Relaxed crystal structures

CrSiTe3 (R-3), relaxed in r2SCAN+rVV10:
{"group": "R-3", "cell": {"a": 6.81, "c": 20.846}, "sites": [["Cr", "6c", 0, 0, 0.166], ["Si", "6c", 0, 0, 0.4455], ["Te", "18f", 0.0023, 0.3612, 0.4174]]}

CrSiTe3 (R-3), relaxed in r2SCAN:
{"group": "R-3", "cell": {"a": 6.837, "c": 21.8}, "sites": [["Cr", "6c", 0, 0, 0.1663], ["Si", "6c", 0, 0, 0.4479], ["Te", "18f", 0.0013, 0.3596, 0.4208]]}

MnPd3Te8 (C2/m), relaxed in r2SCAN+rVV10:
{"group": "C2/m", "cell": {"a": 10.589, "b": 8.085, "c": 8.764, "beta": 127.1}, "sites": [["Mn", "2a", 0, 0, 0], ["Pd", "2b", 0, 0.5, 0], ["Pd", "4f", 0.25, 0.25, 0.5], ["Te", "4i", 0.0387, 0, 0.3369], ["Te", "4i", 0.4634, 0, 0.6655], ["Te", "8j", 0.2158, 0.2506, 0.1661]]}

FeVTe2 (P21/c), relaxed in r2SCAN+rVV10:
{"group": "P2_1/c", "cell": {"a": 8.161, "b": 6.406, "c": 8.167, "beta": 116.93}, "sites": [["Fe", "4e", 0.1146, 0.1277, 0.0622], ["V", "4e", 0.0201, 0.539, 0.8084], ["Te", "4e", 0.2165, 0.7316, 0.1422], ["Te", "4e", 0.3071, 0.2452, 0.4009]]}

FeVTe2 (Pmna), relaxed in r2SCAN+rVV10:
{"group": "Pmna", "cell": {"a": 8.192, "b": 7.273, "c": 6.369}, "sites": [["V", "4e", 0.2951, 0, 0], ["Fe", "4h", 0, 0.1178, 0.1254], ["Te", "4g", 0.25, 0.3099, 0.25], ["Te", "4h", 0, 0.2162, 0.7274]]}

NbSe5 (P-1), no spin, relaxed in r2SCAN+rVV10:
{"group": "P-1", "cell": {"a": 8.205, "b": 6.663, "c": 7.428, "alpha": 102.94, "beta": 113.22, "gamma": 55.32}, "sites": [["Nb", "2i", 0.8373, 0.2393, 0.0482], ["Se", "2i", 0.2421, 0.0354, 0.2396], ["Se", "2i", 0.0719, -0.15, 0.2711], ["Se", "2i", 0.7728, 0.6862, 0.1247], ["Se", "2i", 0.5295, 0.3757, 0.1821], ["Se", "2i", 0.7738, 0.511, 0.3739]]}

MnPdTe4 (C2/m), relaxed in r2SCAN+rVV10:
{"group": "C2/m", "cell": {"a": 13.082, "b": 3.99, "c": 6.973, "beta": 123.24}, "sites": [["Mn", "2a", 0, 0, 0], ["Pd", "2d", 0, 0.5, 0.5], ["Te", "4i", 0.1301, 0, 0.4663], ["Te", "4i", 0.3695, 0, 0.0357]]}

FeVTe2 (P3m1), relaxed in r2SCAN+rVV10:
{"group": "P3m1", "cell": {"a": 4.017, "c": 7.399}, "sites": [["Fe", "1b", "1/3", "2/3", 0.1], ["V", "1c", "2/3", "1/3", 0.9255], ["Te", "1c", "2/3", "1/3", 0.278], ["Te", "1b", "1/3", "2/3", 0.7391]]}
